Relaxed surfaces of ZrNi2B2 (I4/mmm)

Miller indices refer to the conventional cell with roughly a = 3.5 Å, c = 8.8 Å. A slab's termination, or an adsorbate's site, needn't be the most stable one. Unless it was free, the lattice is the bulk crystal's, which may come from another functional.

A (103) slab (8 B, 8 Ni and 4 Zr atoms), relaxed in RPBE:
20
Lattice="3.4731 0 0 -1.7365 6.83 0 0 0 22.861" pbc="T T F"
Ni 1.737 1.492 7.6
B 0 6.243 7.894
Zr 1.736 4.216 8.124
B 0 2.297 8.442
Ni 0 0.091 8.587
B 0 3.438 9.823
Ni 0 5.609 9.802
Zr 1.737 1.556 10.301
B 1.736 6.458 10.759
Ni 1.736 4.268 10.861
Ni 0 2.977 12
B 0 0.787 12.102
Zr 0 5.689 12.56
B 1.737 3.806 13.038
Ni 1.737 1.636 13.059
Ni 0 0.323 14.274
B 1.736 4.948 14.419
Zr 0 3.029 14.737
B 1.737 1.001 14.967
Ni 0 5.752 15.261

A (103) slab with N added as an adsorbate (16 B, 1 N, 16 Ni and 8 Zr atoms), relaxed in RPBE with the first 20 atoms held:
41
Lattice="6.9461 0 0 -1.7365 6.83 0 0 0 22.861" pbc="T T F"
Ni 1.737 1.492 6.35
Ni 5.21 1.492 6.35
B 0 6.243 6.644
B 3.473 6.243 6.644
Zr 1.736 4.216 6.874
Zr 5.209 4.216 6.874
B 0 2.297 7.192
B 3.473 2.297 7.192
Ni 0 0.091 7.337
Ni 3.473 0.091 7.337
B 0 3.438 8.573
B 3.473 3.438 8.573
Ni 0 5.609 8.552
Ni 3.473 5.609 8.552
Zr 1.737 1.556 9.051
Zr 5.21 1.556 9.051
B 1.736 6.458 9.509
B 5.21 6.458 9.509
Ni 1.736 4.268 9.611
Ni 5.21 4.268 9.611
B -0.003 0.791 10.842
B 3.475 0.79 10.841
Ni 0.005 2.976 10.782
Ni 3.47 2.979 10.777
Zr 0.002 5.697 11.297
Zr 3.475 5.707 11.31
Ni 1.737 1.621 11.801
Ni 5.212 1.684 11.839
B 1.74 3.804 11.791
B 5.205 3.819 11.777
Ni 0.01 0.334 12.982
Ni 3.463 0.328 12.98
B 1.742 5.005 13.114
B 5.206 4.951 13.152
Zr 3.369 3.05 13.6
Zr 0.105 3.081 13.611
B 5.211 0.931 13.658
B 1.734 1.04 13.982
Ni -0.007 5.767 13.963
Ni 3.486 5.76 13.998
N 1.732 2.243 14.71
